Relaxed crystal structures

PdTl (P6/mmm), relaxed in r2SCAN:
{"group": "P6/mmm", "cell": {"a": 5.682, "c": 4.643}, "sites": [["Pd", "3f", 0.5, 0, 0], ["Tl", "1a", 0, 0, 0], ["Tl", "2d", "1/3", "2/3", 0.5]]}

Pd3HgTl2 (P6/mmm), relaxed in r2SCAN:
{"group": "P6/mmm", "cell": {"a": 5.673, "c": 4.596}, "sites": [["Pd", "3f", 0.5, 0, 0], ["Hg", "1a", 0, 0, 0], ["Tl", "2d", "1/3", "2/3", 0.5]]}

Pd2PtTl3 (Cmmm), relaxed in r2SCAN:
{"group": "Cmmm", "cell": {"a": 5.678, "b": 9.85, "c": 4.653}, "sites": [["Pd", "4e", 0.25, 0.25, 0], ["Pt", "2b", 0.5, 0, 0], ["Tl", "2a", 0, 0, 0], ["Tl", "4j", 0, 0.3331, 0.5]]}

Pd2PtTl2In (Cmmm), relaxed in r2SCAN:
{"group": "Cmmm", "cell": {"a": 5.583, "b": 9.763, "c": 4.688}, "sites": [["Pd", "4e", 0.25, 0.25, 0], ["Pt", "2b", 0.5, 0, 0], ["In", "2a", 0, 0, 0], ["Tl", "4j", 0, 0.3334, 0.5]]}

Pd3HgTlPb (P-6m2), relaxed in r2SCAN:
{"group": "P-6m2", "cell": {"a": 5.692, "c": 4.591}, "sites": [["Pd", "3j", 0.4999, 0.5001, 0], ["Hg", "1a", 0, 0, 0], ["Tl", "1d", "1/3", "2/3", 0.5], ["Pb", "1f", "2/3", "1/3", 0.5]]}

Pd2PtTl3 (Cccm), relaxed in r2SCAN:
{"group": "Cccm", "cell": {"a": 5.682, "b": 9.834, "c": 9.319}, "sites": [["Pt", "4e", 0.25, 0.25, 0], ["Pd", "4f", 0.25, 0.75, 0], ["Pd", "4d", 0, 0.5, 0], ["Tl", "4c", 0, 0, 0], ["Tl", "8h", 0, 0.3334, 0.25]]}

Pd2PtTl3 (P-3m1), relaxed in r2SCAN:
{"group": "P-3m1", "cell": {"a": 4.725, "c": 5.99}, "sites": [["Pt", "1a", 0, 0, 0], ["Pd", "2d", "1/3", "2/3", 0.6371], ["Tl", "1b", 0, 0, 0.5], ["Tl", "2d", "1/3", "2/3", 0.1575]]}
